Relaxed surfaces of PbGe2SnTe4 (R3m)

Miller indices refer to the conventional cell with roughly a = 4.3 Å, c = 43.5 Å. A slab's termination, or an adsorbate's site, needn't be the most stable one. Unless it was free, the lattice is the bulk crystal's, which may come from another functional.

A (01-18) slab (8 Ge, 4 Pb, 4 Sn and 16 Te atoms), relaxed in r2SCAN+rVV10 with the first 16 atoms held:
32
Lattice="4.3381 0 0 0 17.8094 0 0 0 24.0364" pbc="T T F"
Te 2.169 2.618 10.316
Te 2.169 11.634 10.392
Ge 0 0.727 10.544
Te 2.169 16.232 10.491
Pb 0 5.257 10.597
Te 2.169 7.449 10.574
Ge 0 9.734 10.614
Sn 0 14.127 10.573
Te 0 0.504 13.422
Te 0 9.521 13.498
Te 0 14.118 13.597
Pb 2.169 3.144 13.704
Te 0 5.336 13.68
Ge 2.169 7.621 13.72
Sn 2.169 12.013 13.68
Ge 2.169 16.423 13.65
Te 0 4.835 7.461
Pb 2.169 7.544 7.531
Te 0 13.82 7.539
Sn 2.169 16.417 7.534
Te 0 0.609 7.599
Ge 2.169 3.021 7.584
Te 0 9.644 7.663
Ge 2.169 12 7.653
Ge 0 5.506 16.438
Ge 0 14.305 16.368
Pb 0 0.942 16.514
Sn 0 9.866 16.496
Te 2.169 16.108 16.514
Te 2.169 7.318 16.579
Te 2.169 11.898 16.683
Te 2.169 3.068 16.769

A (11-20) slab (10 Ge, 5 Pb, 5 Sn and 20 Te atoms), relaxed in r2SCAN+rVV10:
40
Lattice="7.5139 0 0 2.5046 14.7243 0 0 0 23.0963" pbc="T T F"
Te 5.138 1.943 7.2
Pb 7.445 0.138 7.29
Te 7.622 5.321 7.27
Sn 4.888 7.52 7.339
Te 2.599 9.167 7.272
Te 5.091 12.551 7.251
Ge 2.302 3.861 7.482
Ge 7.309 11.137 7.484
Ge 6.253 3.683 9.142
Ge 3.748 10.963 9.177
Pb 3.802 0.058 9.285
Te 3.843 5.417 9.315
Sn 1.27 7.354 9.313
Te 8.875 12.671 9.296
Te 1.326 1.997 9.354
Te 6.336 9.255 9.369
Pb 7.397 0.124 11.548
Te 5.098 1.92 11.548
Ge 2.292 3.927 11.548
Te 7.607 5.338 11.548
Sn 4.859 7.48 11.548
Te 2.597 9.165 11.548
Ge 7.267 11.176 11.548
Te 5.078 12.598 11.548
Te 1.326 1.997 13.742
Te 6.336 9.255 13.727
Pb 3.802 0.058 13.811
Te 3.843 5.417 13.781
Sn 1.27 7.354 13.783
Te 8.875 12.671 13.801
Ge 3.748 10.963 13.919
Ge 6.253 3.683 13.954
Ge 2.302 3.861 15.614
Ge 7.309 11.137 15.612
Pb 7.445 0.138 15.806
Te 7.622 5.321 15.827
Sn 4.888 7.52 15.757
Te 2.599 9.167 15.825
Te 5.091 12.551 15.845
Te 5.138 1.943 15.896

A (0 1 -1 11) slab (8 Ge, 4 Pb, 4 Sn and 16 Te atoms), relaxed in r2SCAN+rVV10 with the first 12 atoms held:
32
Lattice="4.3381 0 0 2.1691 20.1635 0 0 0 24.8309" pbc="T T F"
Ge 2.169 18.006 10.604
Te 4.338 19.909 10.67
Pb 4.338 2.31 11.354
Te 2.169 4.48 11.669
Ge 4.338 6.731 12.061
Te 2.169 8.643 12.134
Sn 4.338 11.078 12.697
Te 2.169 13.17 12.94
Ge 4.338 15.439 13.347
Te 2.169 17.342 13.413
Pb 4.338 19.907 14.098
Te 4.338 1.913 14.412
Sn 4.338 16.215 7.423
Te 2.169 18.152 7.609
Ge 2.169 0.571 8.025
Te 4.338 2.346 8.102
Pb 2.169 5.068 8.699
Te 4.338 7.188 8.995
Ge 2.169 9.352 9.429
Te 4.338 11.254 9.53
Sn 2.169 13.59 9.938
Te 4.338 15.716 10.354
Ge 2.169 4.276 14.862
Te 4.338 6.099 14.928
Sn 2.169 8.542 15.218
Te 4.338 10.54 15.674
Ge 2.169 12.93 15.737
Te 4.338 14.679 16.114
Pb 2.169 17.367 16.569
Te 4.338 19.388 17.103
Ge 4.338 1.888 17.199
Te 2.169 3.636 17.539

A (01-15) slab (12 Ge, 6 Pb, 6 Sn and 24 Te atoms), relaxed in r2SCAN+rVV10 with the first 18 atoms held:
48
Lattice="8.6763 0 0 2.1691 16.0004 0 0 0 24.7919" pbc="T T F"
Ge 4.338 13.187 10.667
Ge 8.676 13.187 10.667
Te 2.169 10.938 11.072
Te 6.507 10.938 11.072
Pb 4.338 8.792 11.52
Pb 8.676 8.792 11.52
Te 2.169 6.148 11.756
Te 6.507 6.148 11.756
Ge 4.338 4.338 12.347
Ge 8.676 4.338 12.347
Te 2.169 2.066 12.742
Te 6.507 2.066 12.742
Sn 4.338 0.018 13.232
Sn 8.676 0.018 13.232
Te 4.338 13.538 13.538
Te 8.676 13.538 13.538
Ge 2.169 11.717 14.125
Ge 6.507 11.717 14.125
Ge 6.501 14.217 7.57
Te 4.301 12.586 7.706
Te 8.705 12.594 7.69
Pb 6.514 10.489 8.067
Pb 2.155 10.293 8.176
Te 8.692 7.734 8.386
Te 4.331 7.759 8.43
Ge 2.18 6.027 8.951
Ge 6.518 6.045 8.962
Te 4.354 3.606 9.399
Te 8.672 3.631 9.383
Sn 6.562 1.637 9.725
Sn 2.159 1.691 9.724
Te 6.511 14.981 10.198
Te 2.157 15.002 10.272
Te 4.328 9.333 14.6
Te 8.687 9.337 14.585
Pb 2.137 7.116 14.781
Pb 6.588 7.172 14.769
Te 4.351 4.616 15.222
Te 8.668 4.606 15.231
Ge 2.245 2.864 15.446
Ge 6.599 2.611 15.512
Te 4.319 0.556 16.14
Te 8.618 0.593 16.248
Sn 8.688 14.576 16.409
Sn 4.335 14.233 16.478
Te 2.179 12.02 16.878
Te 6.438 12.051 16.905
Ge 4.322 10.384 17.202
